Relaxed structures: Cmcm V2B3(010) on I4/mmm Ba2ZrS4(101)

9 cells of V2B3(010) on 2 of Ba2ZrS4(101), with [001] along [11-1]; the film is strained by +4.8% and −3.1% in the plane and −0.3% along its normal. The learned potential PET-MAD placed the film on the substrate, for up to three pairs of terminations. DFT then relaxed up to 6 Å on each side of the interface, with the rest of the substrate held and the rest of the film rigid, and the same atoms of each slab alone.

The slab of I4/mmm Ba2ZrS4(101) alone (20 Ba, 40 S and 10 Zr atoms), relaxed in r2SCAN+rVV10:
70
Lattice="-2.4792 8.2626 0 -9.917 0 0 0 0 35.84" pbc="T T F"
Ba -5.021 2.041 6.595
S -7.438 7.293 6.994
S -4.889 4.914 7.249
S -9.989 4.845 7.325
S -2.486 7.612 7.468
Zr -9.932 7.192 7.693
Zr -4.952 7.329 7.732
S -7.204 1.491 8.533
S -2.741 1.515 8.48
Ba -7.483 4.487 9.353
Ba -2.457 4.513 9.39
S -9.864 6.78 10.072
S -5.015 6.771 10.059
Ba -9.882 0.585 10.628
Ba -4.976 0.569 10.803
S -9.917 3.491 11.648
S -4.958 3.491 11.648
Zr -9.917 5.951 12.422
S -7.438 5.951 12.422
Zr -4.958 5.951 12.422
S -2.479 5.951 12.422
S -7.438 0.149 13.196
S -2.479 0.149 13.196
Ba -7.438 3.074 14.116
Ba -2.479 3.074 14.116
S -9.917 5.207 14.787
S -4.958 5.207 14.787
Ba -7.438 7.341 15.458
Ba -2.479 7.341 15.458
S -9.917 2.003 16.378
S -4.958 2.003 16.378
Zr -9.917 4.463 17.152
S -7.438 4.463 17.152
Zr -4.958 4.463 17.152
S -2.479 4.463 17.152
S -9.917 6.924 17.926
S -4.958 6.924 17.926
Ba -7.438 1.586 18.846
Ba -2.479 1.586 18.846
S -9.917 3.72 19.517
S -4.958 3.72 19.517
Ba -7.438 5.853 20.188
Ba -2.479 5.853 20.188
S -9.917 0.515 21.108
S -4.958 0.515 21.108
Zr -9.917 2.976 21.882
S -7.438 2.976 21.882
Zr -4.958 2.976 21.882
S -2.479 2.976 21.882
S -9.917 5.436 22.656
S -4.958 5.436 22.656
Ba -7.438 0.099 23.576
Ba -2.479 0.099 23.576
S -5.006 2.231 24.277
S -9.871 2.251 24.285
Ba -7.463 4.343 24.777
Ba -2.448 4.332 24.853
S -2.366 7.329 25.747
S -7.551 7.279 25.762
S -2.477 1.432 26.401
S -7.438 1.691 26.734
Zr -9.9 1.532 26.77
Zr -4.978 1.502 26.758
S -4.63 3.933 27.407
S -10.234 3.988 27.445
Ba -4.955 6.92 27.714
Ba -9.935 7.062 27.918
S -4.722 0.483 29.017
S -0.239 0.479 29.026
Ba -2.485 2.663 29.255
